Relaxed structures: Fm-3m Ir(111) on Fm-3m VH2(110)

13 cells of Ir(111) on 7 of VH2(110), with [2-31] along [1-11]; the film is strained by +3.8% and +0.8% in the plane and −1.0% along its normal. The learned potential PET-MAD placed the film on the substrate, for up to three pairs of terminations. DFT then relaxed up to 6 Å on each side of the interface, with the rest of the substrate held and the rest of the film rigid, and the same atoms of each slab alone.

The interface (H98Ir78V49), relaxed in r2SCAN+rVV10:
225
Lattice="-5.9139 4.1818 0 -8.8708 -8.3635 0 0 0 35.84" pbc="T T F"
H -13.295 -5.2 6.973
H -10.338 -5.2 6.973
H -7.381 -5.2 6.973
H -13.298 -3.18 6.977
H -10.341 -3.18 6.977
H -7.384 -3.18 6.977
H -4.427 -3.18 6.977
H -10.338 -1.019 6.973
H -7.381 -1.019 6.973
H -4.424 -1.019 6.973
H -1.467 -1.019 6.973
H -7.384 1.002 6.977
H -4.427 1.002 6.977
H -1.47 1.002 6.977
V -11.817 -4.191 7.399
V -8.86 -4.191 7.399
V -5.903 -4.191 7.399
V -8.86 -0.009 7.399
V -5.903 -0.009 7.399
V -2.946 -0.009 7.399
V -5.903 4.173 7.399
V -10.351 -6.275 8.466
V -7.394 -6.274 8.466
V -10.351 -2.093 8.466
V -7.394 -2.093 8.466
V -4.437 -2.093 8.466
V -7.394 2.089 8.466
V -4.437 2.089 8.466
H -8.872 -7.22 8.613
H -11.829 -5.332 8.619
H -8.872 -5.332 8.619
H -5.915 -5.332 8.619
H -11.829 -3.038 8.613
H -8.872 -3.038 8.613
H -5.915 -3.038 8.613
H -8.872 -1.151 8.619
H -5.915 -1.151 8.619
H -2.958 -1.151 8.619
H -8.872 1.143 8.613
H -5.915 1.143 8.613
H -2.958 1.143 8.613
H -5.915 3.031 8.619
H -10.35 -7.302 9.996
H -10.35 -5.247 9.996
H -7.393 -5.247 9.996
V -11.829 -4.182 10.008
V -8.872 -4.182 10.008
V -5.915 -4.182 10.008
H -13.307 -3.12 9.996
H -10.35 -3.12 9.996
H -7.393 -3.12 9.996
H -4.436 -3.12 9.996
H -10.35 -1.065 9.996
H -7.393 -1.065 9.996
H -4.436 -1.065 9.996
H -1.479 -1.065 9.996
V -8.872 0 10.008
V -5.915 0 10.008
V -2.958 0 10.008
V -0.001 0 10.008
H -7.393 1.062 9.996
H -4.436 1.062 9.996
H -4.436 3.116 9.996
H -8.871 -7.318 11.46
V -10.349 -6.273 11.46
V -7.392 -6.273 11.46
H -11.828 -5.227 11.46
H -8.871 -5.227 11.46
H -5.914 -5.227 11.46
H -11.828 -3.136 11.46
H -8.871 -3.136 11.46
H -5.914 -3.136 11.46
V -10.349 -2.091 11.46
V -7.392 -2.091 11.46
V -4.435 -2.091 11.46
H -8.871 -1.045 11.46
H -5.914 -1.045 11.46
H -2.957 -1.045 11.46
H -8.871 1.045 11.46
H -5.914 1.045 11.46
H -2.957 1.045 11.46
V -7.392 2.091 11.46
V -4.435 2.091 11.46
H -5.914 3.136 11.46
V -8.873 -8.359 12.924
H -13.311 -5.211 12.913
H -10.357 -5.207 12.916
H -7.398 -5.205 12.919
V -11.835 -4.173 12.924
V -8.879 -4.172 12.926
V -5.916 -4.178 12.926
H -13.312 -3.14 12.921
H -10.355 -3.137 12.924
H -7.394 -3.134 12.933
H -4.433 -3.142 12.934
H -10.345 -1.023 12.92
H -7.383 -1.04 12.935
H -4.427 -1.049 12.938
H -1.476 -1.042 12.925
V -8.865 -0.002 12.938
V -5.905 -0.007 12.934
V -2.951 -0.002 12.928
H -7.387 1.027 12.924
H -4.432 1.027 12.917
H -1.48 1.037 12.921
H -8.882 -7.312 14.393
V -10.359 -6.259 14.38
V -7.411 -6.263 14.383
H -11.839 -5.214 14.393
H -8.889 -5.217 14.395
H -5.92 -5.235 14.392
H -11.838 -3.117 14.39
H -8.869 -3.115 14.394
H -5.905 -3.137 14.414
V -10.35 -2.073 14.382
V -7.374 -2.092 14.4
V -4.421 -2.106 14.405
H -8.84 -1.051 14.426
H -5.891 -1.052 14.43
H -2.953 -1.054 14.412
H -8.873 1.025 14.443
H -5.904 1.045 14.405
H -2.951 1.054 14.388
V -7.39 2.078 14.38
V -4.431 2.099 14.366
H -5.921 3.133 14.392
H -10.315 -7.263 15.842
H -10.406 -5.235 15.821
H -7.464 -5.245 15.842
H -13.337 -3.094 15.824
H -10.42 -3.095 15.821
H -4.365 1.097 15.846
H -4.444 3.113 15.814
V -14.775 -4.183 15.914
V -11.886 -4.166 15.917
V -8.974 -4.161 15.9
V -5.998 -4.2 15.907
H -7.46 -3.12 15.887
H -10.345 -1.08 15.887
H -1.442 -1.1 15.883
V -5.794 0.019 15.926
V -2.871 0.022 15.9
H -7.363 1.044 15.87
H -4.478 -3.133 15.955
V -8.834 -0.039 15.983
H -7.256 -1.144 16.087
H -4.323 -1.118 16.056
Ir -8.996 -6.222 17.96
Ir -13.316 -4.306 18.028
Ir -10.554 -4.015 18.026
Ir -7.821 -3.722 18.017
Ir -5.117 -3.367 18.022
Ir -12.172 -1.747 17.989
Ir -9.477 -1.444 18.023
Ir -6.78 -1.063 17.973
Ir -4.038 -0.746 17.977
Ir -1.289 -0.429 18.012
Ir -5.621 1.531 18.017
Ir -2.877 1.854 17.97
Ir -8.344 1.214 18.055
Ir -8.87 -7.809 20.212
Ir -10.444 -5.578 20.174
Ir -7.721 -5.274 20.175
Ir -12.035 -3.318 20.224
Ir -9.287 -2.995 20.22
Ir -6.549 -2.65 20.192
Ir -3.834 -2.317 20.203
Ir -10.915 -0.769 20.19
Ir -8.196 -0.421 20.192
Ir -5.472 -0.081 20.186
Ir -2.744 0.247 20.194
Ir -7.029 2.181 20.204
Ir -4.304 2.485 20.186
Ir -10.327 -7.165 22.374
Ir -7.586 -6.841 22.375
Ir -11.897 -4.914 22.369
Ir -9.174 -4.604 22.365
Ir -6.457 -4.277 22.358
Ir -10.758 -2.335 22.374
Ir -8.02 -2.003 22.369
Ir -5.297 -1.672 22.369
Ir -2.567 -1.348 22.373
Ir -9.651 0.229 22.365
Ir -6.924 0.552 22.37
Ir -4.192 0.877 22.371
Ir -5.752 3.144 22.375
Ir -9.032 -6.181 24.561
Ir -6.302 -5.859 24.561
Ir -13.353 -4.251 24.561
Ir -10.624 -3.929 24.561
Ir -7.894 -3.607 24.561
Ir -5.165 -3.285 24.561
Ir -9.487 -1.355 24.561
Ir -6.757 -1.034 24.561
Ir -4.028 -0.712 24.561
Ir -1.298 -0.39 24.561
Ir -8.349 1.218 24.561
Ir -5.62 1.54 24.561
Ir -2.89 1.861 24.561
Ir -8.89 -7.783 26.742
Ir -10.482 -5.531 26.742
Ir -7.753 -5.209 26.742
Ir -12.074 -3.279 26.742
Ir -9.345 -2.958 26.742
Ir -6.615 -2.636 26.742
Ir -3.886 -2.314 26.742
Ir -10.937 -0.706 26.742
Ir -8.208 -0.384 26.742
Ir -5.478 -0.063 26.742
Ir -2.749 0.259 26.742
Ir -7.07 2.189 26.742
Ir -4.341 2.511 26.742
Ir -10.342 -7.134 28.868
Ir -7.613 -6.813 28.868
Ir -11.934 -4.883 28.868
Ir -9.205 -4.561 28.868
Ir -6.475 -4.239 28.868
Ir -10.797 -2.309 28.868
Ir -8.068 -1.988 28.868
Ir -5.338 -1.666 28.868
Ir -2.609 -1.344 28.868
Ir -9.66 0.264 28.868
Ir -6.93 0.586 28.868
Ir -4.201 0.907 28.868
Ir -5.793 3.159 28.868

The strained slab of Fm-3m Ir(111) alone (Ir78), relaxed in r2SCAN+rVV10:
78
Lattice="-5.9139 4.1818 0 -8.8708 -8.3635 0 0 0 24" pbc="T T F"
Ir -9 -6.224 6.608
Ir -6.271 -5.902 6.608
Ir -13.322 -4.294 6.608
Ir -10.592 -3.972 6.608
Ir -7.863 -3.651 6.608
Ir -5.133 -3.329 6.608
Ir -9.455 -1.399 6.608
Ir -6.726 -1.077 6.608
Ir -3.996 -0.756 6.608
Ir -1.267 -0.434 6.608
Ir -8.318 1.175 6.608
Ir -5.588 1.496 6.608
Ir -2.859 1.818 6.608
Ir -8.859 -7.817 8.734
Ir -10.451 -5.566 8.734
Ir -7.721 -5.244 8.734
Ir -12.043 -3.314 8.734
Ir -9.313 -2.992 8.734
Ir -6.584 -2.67 8.734
Ir -3.854 -2.349 8.734
Ir -10.906 -0.74 8.734
Ir -8.176 -0.419 8.734
Ir -5.447 -0.097 8.734
Ir -2.717 0.225 8.734
Ir -7.039 2.155 8.734
Ir -4.309 2.476 8.734
Ir -10.317 -7.168 10.911
Ir -7.588 -6.846 10.911
Ir -11.909 -4.916 10.911
Ir -9.18 -4.595 10.911
Ir -6.45 -4.273 10.911
Ir -10.772 -2.343 10.911
Ir -8.043 -2.021 10.911
Ir -5.313 -1.7 10.911
Ir -2.583 -1.378 10.911
Ir -9.635 0.23 10.911
Ir -6.905 0.552 10.911
Ir -4.176 0.874 10.911
Ir -5.768 3.126 10.911
Ir -9.03 -6.184 13.109
Ir -6.3 -5.862 13.109
Ir -13.351 -4.254 13.109
Ir -10.622 -3.932 13.109
Ir -7.893 -3.611 13.109
Ir -5.163 -3.289 13.109
Ir -9.485 -1.359 13.109
Ir -6.755 -1.037 13.109
Ir -4.026 -0.716 13.109
Ir -1.296 -0.394 13.109
Ir -8.347 1.215 13.109
Ir -5.618 1.536 13.109
Ir -2.888 1.858 13.109
Ir -8.888 -7.786 15.29
Ir -10.48 -5.534 15.29
Ir -7.751 -5.213 15.29
Ir -12.072 -3.283 15.29
Ir -9.343 -2.961 15.29
Ir -6.614 -2.639 15.29
Ir -3.884 -2.318 15.29
Ir -10.935 -0.709 15.29
Ir -8.206 -0.388 15.29
Ir -5.476 -0.066 15.29
Ir -2.747 0.256 15.29
Ir -7.068 2.186 15.29
Ir -4.339 2.507 15.29
Ir -10.34 -7.138 17.416
Ir -7.611 -6.816 17.416
Ir -11.932 -4.886 17.416
Ir -9.203 -4.564 17.416
Ir -6.473 -4.243 17.416
Ir -10.795 -2.313 17.416
Ir -8.066 -1.991 17.416
Ir -5.336 -1.669 17.416
Ir -2.607 -1.348 17.416
Ir -9.658 0.261 17.416
Ir -6.928 0.582 17.416
Ir -4.199 0.904 17.416
Ir -5.791 3.156 17.416
